Relaxed structures from a DFT study of these cases:
- a 2-atom Al cluster on bare Ge(100), with buckled dimers (p(2×2))
- a single Al adatom on bare Ge(100), with buckled dimers (p(2×2))
- a 3-atom Al cluster on bare Ge(100), with buckled dimers (p(2×2))
- a 4-atom Al cluster on bare Ge(100), with buckled dimers (p(2×2))
- a 5-atom Al cluster on bare Ge(100), with buckled dimers (p(2×2))
- a 6-atom Al cluster on bare Ge(100), with buckled dimers (p(2×2))

They can include metastable forms and reference structures, such as a clean host or a free molecule. Learned potentials proposed many of the starting structures, and made any amorphous part.

A slab (Al6Ge56H16), relaxed in r2SCAN+rVV10 with the first 32 atoms held:
78
Lattice="11.3135 0 0 0 11.3135 0 0 0 28.2" pbc="T T F"
H 3.683 0.842 2.007
H 9.322 0.855 2
H 4.815 1.974 2.007
H 10.459 1.992 2
H 0.855 3.665 2
H 6.499 3.683 2.007
H 1.992 4.802 2
H 7.63 4.815 2.007
H 3.665 6.512 2
H 9.34 6.499 2.007
H 4.802 7.648 2
H 10.472 7.63 2.007
H 0.842 9.34 2.007
H 6.512 9.322 2
H 1.974 10.472 2.007
H 7.648 10.459 2
Ge 2.828 0 2.938
Ge 8.485 0 2.938
Ge 0 2.828 2.938
Ge 5.657 2.828 2.938
Ge 2.828 5.657 2.938
Ge 8.485 5.657 2.938
Ge 0 8.485 2.938
Ge 5.657 8.485 2.938
Ge 1.414 1.414 4.352
Ge 7.071 1.414 4.352
Ge 4.243 4.242 4.352
Ge 9.899 4.242 4.352
Ge 1.414 7.071 4.352
Ge 7.071 7.071 4.352
Ge 4.243 9.899 4.352
Ge 9.899 9.899 4.352
Ge 0.003 0.025 5.764
Ge 2.79 2.842 5.761
Ge 8.524 2.821 5.75
Ge 0.005 5.62 5.767
Ge 5.641 5.695 5.754
Ge 2.86 8.482 5.76
Ge 8.46 8.483 5.76
Ge 5.659 11.28 5.759
Ge 4.19 1.372 7.096
Ge 7.109 4.283 7.073
Ge 9.864 7.028 7.123
Ge 1.459 9.934 7.125
Ge 9.946 1.455 7.233
Ge 4.256 7.097 7.244
Ge 7.041 9.854 7.232
Ge 1.388 4.219 7.263
Ge 5.656 2.834 8.316
Ge 0.06 8.424 8.389
Ge 8.478 0.016 8.546
Ge 2.839 0.006 8.608
Ge 8.47 5.63 8.579
Ge 2.829 5.661 8.625
Ge 0.011 2.82 8.823
Ge 5.645 8.483 8.788
Ge 6.987 1.502 9.811
Ge 4.348 4.152 9.837
Ge 10.007 9.868 9.796
Ge 1.376 7.139 9.969
Ge 7.054 6.918 10.145
Ge 1.535 1.365 10.214
Ge 9.784 4.277 10.165
Ge 4.193 9.982 10.171
Ge 9.042 8.026 11.171
Ge 5.252 0.588 11.432
Ge 7.912 3.211 11.446
Ge 0.529 10.678 11.403
Ge 3.433 2.45 11.479
Ge 6.088 5.03 11.498
Ge 10.884 6.143 11.46
Ge 2.356 8.902 11.479
Al 7.57 0.889 12.38
Al 3.724 4.835 12.369
Al 9.545 10.345 12.403
Al 1.905 6.798 12.845
Al 10.389 7.888 13.464
Al 11.269 5.644 14.166

A slab (Al6Ge56H16), relaxed in r2SCAN+rVV10 with the first 32 atoms held:
78
Lattice="11.3135 0 0 0 11.3135 0 0 0 28.2" pbc="T T F"
H 3.683 0.842 2.007
H 9.322 0.855 2
H 4.815 1.974 2.007
H 10.459 1.992 2
H 0.855 3.665 2
H 6.499 3.683 2.007
H 1.992 4.802 2
H 7.63 4.815 2.007
H 3.665 6.512 2
H 9.34 6.499 2.007
H 4.802 7.648 2
H 10.472 7.63 2.007
H 0.842 9.34 2.007
H 6.512 9.322 2
H 1.974 10.472 2.007
H 7.648 10.459 2
Ge 2.828 0 2.938
Ge 8.485 0 2.938
Ge 0 2.828 2.938
Ge 5.657 2.828 2.938
Ge 2.828 5.657 2.938
Ge 8.485 5.657 2.938
Ge 0 8.485 2.938
Ge 5.657 8.485 2.938
Ge 1.414 1.414 4.352
Ge 7.071 1.414 4.352
Ge 4.243 4.242 4.352
Ge 9.899 4.242 4.352
Ge 1.414 7.071 4.352
Ge 7.071 7.071 4.352
Ge 4.243 9.899 4.352
Ge 9.899 9.899 4.352
Ge 8.464 2.849 5.734
Ge 0.007 11.306 5.741
Ge 2.816 2.841 5.766
Ge 0.016 5.643 5.769
Ge 5.612 5.701 5.767
Ge 2.882 8.431 5.764
Ge 8.472 8.498 5.766
Ge 5.671 11.297 5.769
Ge 4.246 1.418 7.134
Ge 9.885 1.428 7.107
Ge 7.036 4.277 7.107
Ge 9.896 7.067 7.134
Ge 1.449 9.864 7.087
Ge 1.46 4.279 7.244
Ge 7.034 9.854 7.244
Ge 4.249 7.065 7.332
Ge 5.594 2.917 8.502
Ge 8.396 5.719 8.502
Ge 0.122 8.394 8.483
Ge 2.919 11.191 8.483
Ge 8.502 0.034 8.56
Ge 11.279 2.812 8.559
Ge 2.828 5.638 8.821
Ge 5.675 8.485 8.821
Ge 1.479 1.3 9.831
Ge 10.013 9.834 9.831
Ge 6.959 1.467 9.905
Ge 9.847 4.354 9.905
Ge 4.362 4.214 10.196
Ge 7.1 6.952 10.196
Ge 1.442 7.208 10.186
Ge 4.105 9.871 10.186
Al 9.724 1.591 10.987
Ge 5.16 0.476 11.412
Ge 3.304 2.273 11.406
Ge 7.853 3.46 11.391
Ge 10.837 6.154 11.412
Ge 9.04 8.01 11.406
Ge 0.568 10.745 11.507
Ge 6.036 5.278 11.779
Ge 2.424 8.889 11.807
Al 0.954 1.961 12.288
Al 9.352 10.36 12.287
Al 7.337 0.837 12.61
Al 10.477 3.976 12.61
Al 8.687 2.627 13.882

A slab (Al6Ge56H16), relaxed in r2SCAN+rVV10 with the first 32 atoms held:
78
Lattice="11.3135 0 0 0 11.3135 0 0 0 28.2" pbc="T T F"
H 3.683 0.842 2.007
H 9.322 0.855 2
H 4.815 1.974 2.007
H 10.459 1.992 2
H 0.855 3.665 2
H 6.499 3.683 2.007
H 1.992 4.802 2
H 7.63 4.815 2.007
H 3.665 6.512 2
H 9.34 6.499 2.007
H 4.802 7.648 2
H 10.472 7.63 2.007
H 0.842 9.34 2.007
H 6.512 9.322 2
H 1.974 10.472 2.007
H 7.648 10.459 2
Ge 2.828 0 2.938
Ge 8.485 0 2.938
Ge 0 2.828 2.938
Ge 5.657 2.828 2.938
Ge 2.828 5.657 2.938
Ge 8.485 5.657 2.938
Ge 0 8.485 2.938
Ge 5.657 8.485 2.938
Ge 1.414 1.414 4.352
Ge 7.071 1.414 4.352
Ge 4.243 4.242 4.352
Ge 9.899 4.242 4.352
Ge 1.414 7.071 4.352
Ge 7.071 7.071 4.352
Ge 4.243 9.899 4.352
Ge 9.899 9.899 4.352
Ge 11.304 0.005 5.747
Ge 2.824 2.83 5.749
Ge 5.659 5.67 5.748
Ge 8.519 2.793 5.76
Ge 11.288 5.671 5.754
Ge 2.861 8.482 5.765
Ge 8.441 8.518 5.78
Ge 5.676 11.276 5.774
Ge 4.23 1.379 7.131
Ge 7.079 4.223 7.095
Ge 1.414 4.268 7.146
Ge 1.432 9.928 7.12
Ge 9.878 1.342 7.233
Ge 4.318 7.117 7.213
Ge 9.857 7.087 7.154
Ge 7.047 9.892 7.309
Ge 5.729 2.742 8.457
Ge 2.871 5.678 8.521
Ge 8.366 5.709 8.533
Ge 11.267 8.564 8.482
Ge 0.035 2.8 8.55
Ge 2.843 11.298 8.579
Ge 5.629 8.509 8.828
Ge 8.469 11.288 8.778
Ge 4.346 4.196 9.815
Ge 1.548 7.265 9.838
Ge 9.742 4.123 9.871
Ge 6.859 1.332 10.127
Ge 1.411 1.386 10.083
Ge 10 9.856 10.132
Ge 7.091 6.989 10.233
Ge 4.199 10.054 10.236
Al 10.736 6.273 10.721
Ge 3.392 2.419 11.397
Ge 7.962 3.195 11.457
Al 1.097 3.885 11.541
Ge 6 5.095 11.485
Ge 9.017 7.996 11.462
Ge 2.316 8.969 11.546
Ge 0.372 10.939 11.623
Ge 5.179 0.479 11.786
Al 10.42 1.8 11.899
Al 3.57 4.837 12.309
Al 1.514 6.656 12.412
Al 9.936 4.377 12.567
Ge 10.308 6.807 13.366

A slab (Al6Ge56H16), relaxed in PBEsol with the first 32 atoms held:
78
Lattice="11.3135 0 0 0 11.3135 0 0 0 28.2" pbc="T T F"
H 3.683 0.842 2.007
H 9.322 0.855 2
H 4.815 1.974 2.007
H 10.459 1.992 2
H 0.855 3.665 2
H 6.499 3.683 2.007
H 1.992 4.802 2
H 7.63 4.815 2.007
H 3.665 6.512 2
H 9.34 6.499 2.007
H 4.802 7.648 2
H 10.472 7.63 2.007
H 0.842 9.34 2.007
H 6.512 9.322 2
H 1.974 10.472 2.007
H 7.648 10.459 2
Ge 2.828 0 2.938
Ge 8.485 0 2.938
Ge 0 2.828 2.938
Ge 5.657 2.828 2.938
Ge 2.828 5.657 2.938
Ge 8.485 5.657 2.938
Ge 0 8.485 2.938
Ge 5.657 8.485 2.938
Ge 1.414 1.414 4.352
Ge 7.071 1.414 4.352
Ge 4.243 4.242 4.352
Ge 9.899 4.242 4.352
Ge 1.414 7.071 4.352
Ge 7.071 7.071 4.352
Ge 4.243 9.899 4.352
Ge 9.899 9.899 4.352
Ge 8.482 2.833 5.759
Ge 2.812 2.851 5.764
Ge 0.02 5.641 5.765
Ge 5.611 5.703 5.768
Ge 2.872 8.442 5.775
Ge 8.463 8.501 5.765
Ge 0.015 11.298 5.752
Ge 5.673 11.295 5.765
Ge 4.245 1.418 7.119
Ge 7.033 4.274 7.111
Ge 9.887 7.059 7.121
Ge 1.438 9.861 7.128
Ge 9.91 1.401 7.154
Ge 1.445 4.277 7.248
Ge 7.032 9.864 7.246
Ge 4.237 7.07 7.329
Ge 5.559 2.937 8.506
Ge 8.366 5.752 8.51
Ge 0.036 8.425 8.501
Ge 2.876 11.269 8.496
Ge 8.494 0.004 8.584
Ge 11.305 2.815 8.586
Ge 2.848 5.625 8.812
Ge 5.684 8.46 8.807
Ge 7.009 1.525 9.84
Ge 9.799 4.319 9.844
Ge 1.555 1.44 9.909
Ge 9.884 9.769 9.909
Ge 1.29 7.071 10.128
Ge 4.245 10.029 10.118
Ge 4.404 4.26 10.235
Ge 7.057 6.919 10.239
Ge 0.429 10.892 11.249
Ge 2.331 8.989 11.31
Ge 5.196 0.594 11.476
Ge 3.321 2.356 11.479
Ge 7.998 3.32 11.505
Ge 10.727 6.123 11.493
Ge 8.96 7.997 11.479
Ge 6.144 5.172 11.853
Al 7.584 0.795 12.261
Al 10.516 3.727 12.269
Al 1.104 1.901 12.614
Al 9.414 10.213 12.613
Al 1.531 9.776 13.481
Al 11.121 0.192 14.113

A slab (Al6Ge56H16), relaxed in rev-vdW-DF2 with the first 32 atoms held:
78
Lattice="11.3135 0 0 0 11.3135 0 0 0 28.2" pbc="T T F"
H 3.683 0.842 2.007
H 9.322 0.855 2
H 4.815 1.974 2.007
H 10.459 1.992 2
H 0.855 3.665 2
H 6.499 3.683 2.007
H 1.992 4.802 2
H 7.63 4.815 2.007
H 3.665 6.512 2
H 9.34 6.499 2.007
H 4.802 7.648 2
H 10.472 7.63 2.007
H 0.842 9.34 2.007
H 6.512 9.322 2
H 1.974 10.472 2.007
H 7.648 10.459 2
Ge 2.828 0 2.938
Ge 8.485 0 2.938
Ge 0 2.828 2.938
Ge 5.657 2.828 2.938
Ge 2.828 5.657 2.938
Ge 8.485 5.657 2.938
Ge 0 8.485 2.938
Ge 5.657 8.485 2.938
Ge 1.414 1.414 4.352
Ge 7.071 1.414 4.352
Ge 4.243 4.242 4.352
Ge 9.899 4.242 4.352
Ge 1.414 7.071 4.352
Ge 7.071 7.071 4.352
Ge 4.243 9.899 4.352
Ge 9.899 9.899 4.352
Ge 2.812 2.849 5.794
Ge 8.48 2.833 5.79
Ge 0.015 5.641 5.794
Ge 5.614 5.699 5.797
Ge 2.867 8.447 5.802
Ge 8.464 8.501 5.794
Ge 0.011 11.302 5.781
Ge 5.673 11.298 5.795
Ge 4.254 1.427 7.18
Ge 9.909 1.404 7.214
Ge 7.038 4.276 7.174
Ge 9.886 7.059 7.18
Ge 1.44 9.873 7.184
Ge 1.437 4.269 7.3
Ge 7.044 9.876 7.3
Ge 4.238 7.075 7.373
Ge 5.566 2.943 8.607
Ge 8.37 5.748 8.607
Ge 0.03 8.437 8.581
Ge 2.877 11.283 8.58
Ge 8.501 0.013 8.683
Ge 11.3 2.812 8.683
Ge 2.846 5.62 8.87
Ge 5.693 8.466 8.87
Ge 1.543 1.428 10.038
Ge 7.009 1.526 9.985
Ge 9.787 4.304 9.985
Ge 9.885 9.77 10.037
Ge 1.285 7.056 10.209
Ge 4.257 10.027 10.209
Ge 4.389 4.276 10.346
Ge 7.037 6.924 10.346
Ge 2.358 8.955 11.415
Ge 0.429 10.884 11.413
Ge 5.167 0.585 11.631
Ge 3.29 2.382 11.632
Ge 10.727 6.145 11.632
Ge 8.93 8.023 11.632
Ge 7.972 3.341 11.708
Ge 6.087 5.225 12.015
Al 7.548 0.812 12.452
Al 10.5 3.765 12.452
Al 1.071 1.927 12.803
Al 9.386 10.243 12.803
Al 1.622 9.693 13.635
Al 11.196 0.117 14.292

A slab (Al6Ge56H16), relaxed in PBEsol with the first 32 atoms held:
78
Lattice="11.3135 0 0 0 11.3135 0 0 0 28.2" pbc="T T F"
H 3.683 0.842 2.007
H 9.322 0.855 2
H 4.815 1.974 2.007
H 10.459 1.992 2
H 0.855 3.665 2
H 6.499 3.683 2.007
H 1.992 4.802 2
H 7.63 4.815 2.007
H 3.665 6.512 2
H 9.34 6.499 2.007
H 4.802 7.648 2
H 10.472 7.63 2.007
H 0.842 9.34 2.007
H 6.512 9.322 2
H 1.974 10.472 2.007
H 7.648 10.459 2
Ge 2.828 0 2.938
Ge 8.485 0 2.938
Ge 0 2.828 2.938
Ge 5.657 2.828 2.938
Ge 2.828 5.657 2.938
Ge 8.485 5.657 2.938
Ge 0 8.485 2.938
Ge 5.657 8.485 2.938
Ge 1.414 1.414 4.352
Ge 7.071 1.414 4.352
Ge 4.243 4.242 4.352
Ge 9.899 4.242 4.352
Ge 1.414 7.071 4.352
Ge 7.071 7.071 4.352
Ge 4.243 9.899 4.352
Ge 9.899 9.899 4.352
Ge 8.457 2.855 5.737
Ge 0.006 11.307 5.741
Ge 2.817 2.84 5.773
Ge 0.016 5.643 5.777
Ge 5.608 5.705 5.769
Ge 2.886 8.426 5.767
Ge 8.473 8.496 5.774
Ge 5.671 11.297 5.777
Ge 9.884 1.435 7.104
Ge 7.038 4.291 7.117
Ge 1.458 9.872 7.087
Ge 4.258 1.43 7.153
Ge 9.902 7.073 7.155
Ge 1.466 4.283 7.257
Ge 4.252 7.065 7.345
Ge 7.035 9.851 7.257
Ge 5.605 2.931 8.531
Ge 8.399 5.723 8.529
Ge 0.14 8.402 8.498
Ge 2.929 11.189 8.495
Ge 8.507 0.042 8.565
Ge 11.274 2.81 8.568
Ge 2.838 5.634 8.841
Ge 5.68 8.476 8.84
Ge 1.459 1.281 9.846
Ge 10.025 9.852 9.849
Ge 6.971 1.472 9.93
Ge 9.838 4.339 9.935
Ge 4.365 4.213 10.236
Ge 7.095 6.942 10.233
Ge 1.459 7.215 10.204
Ge 4.093 9.849 10.202
Al 9.752 1.559 10.929
Ge 5.137 0.477 11.406
Ge 3.277 2.259 11.415
Ge 10.833 6.169 11.414
Ge 9.047 8.027 11.414
Ge 7.878 3.429 11.488
Ge 0.584 10.72 11.542
Ge 6.055 5.253 11.821
Ge 2.425 8.882 11.84
Al 0.925 1.939 12.324
Al 9.366 10.38 12.321
Al 7.327 0.809 12.593
Al 10.497 3.976 12.594
Al 8.959 2.346 13.871

A slab (Al6Ge56H16), relaxed in rev-vdW-DF2 with the first 32 atoms held:
78
Lattice="11.3135 0 0 0 11.3135 0 0 0 28.2" pbc="T T F"
H 3.683 0.842 2.007
H 9.322 0.855 2
H 4.815 1.974 2.007
H 10.459 1.992 2
H 0.855 3.665 2
H 6.499 3.683 2.007
H 1.992 4.802 2
H 7.63 4.815 2.007
H 3.665 6.512 2
H 9.34 6.499 2.007
H 4.802 7.648 2
H 10.472 7.63 2.007
H 0.842 9.34 2.007
H 6.512 9.322 2
H 1.974 10.472 2.007
H 7.648 10.459 2
Ge 2.828 0 2.938
Ge 8.485 0 2.938
Ge 0 2.828 2.938
Ge 5.657 2.828 2.938
Ge 2.828 5.657 2.938
Ge 8.485 5.657 2.938
Ge 0 8.485 2.938
Ge 5.657 8.485 2.938
Ge 1.414 1.414 4.352
Ge 7.071 1.414 4.352
Ge 4.243 4.242 4.352
Ge 9.899 4.242 4.352
Ge 1.414 7.071 4.352
Ge 7.071 7.071 4.352
Ge 4.243 9.899 4.352
Ge 9.899 9.899 4.352
Ge 2.819 2.836 5.801
Ge 8.463 2.85 5.771
Ge 0.011 5.645 5.805
Ge 5.61 5.703 5.8
Ge 2.881 8.433 5.796
Ge 8.478 8.495 5.802
Ge 0.003 11.31 5.78
Ge 5.668 11.302 5.806
Ge 4.246 1.419 7.217
Ge 9.88 1.433 7.185
Ge 7.035 4.278 7.174
Ge 9.895 7.066 7.217
Ge 1.447 9.866 7.154
Ge 1.459 4.276 7.301
Ge 7.037 9.854 7.302
Ge 4.247 7.067 7.394
Ge 5.595 2.926 8.614
Ge 8.387 5.718 8.615
Ge 0.135 8.391 8.595
Ge 2.922 11.178 8.596
Ge 8.498 0.031 8.664
Ge 11.283 2.815 8.664
Ge 2.828 5.631 8.905
Ge 5.682 8.485 8.905
Ge 1.464 1.284 9.979
Ge 10.03 9.849 9.979
Ge 6.952 1.458 10.054
Ge 9.855 4.361 10.054
Ge 4.358 4.233 10.335
Ge 7.08 6.955 10.335
Ge 1.473 7.205 10.323
Ge 4.109 9.84 10.323
Al 9.725 1.589 11.122
Ge 5.161 0.458 11.59
Ge 3.289 2.28 11.56
Ge 7.843 3.47 11.575
Ge 10.856 6.152 11.59
Ge 9.033 8.024 11.561
Ge 0.601 10.712 11.714
Ge 5.999 5.314 11.976
Ge 2.473 8.84 12.005
Al 0.938 1.939 12.496
Al 9.374 10.376 12.496
Al 7.343 0.847 12.817
Al 10.466 3.97 12.817
Al 8.643 2.67 14.172
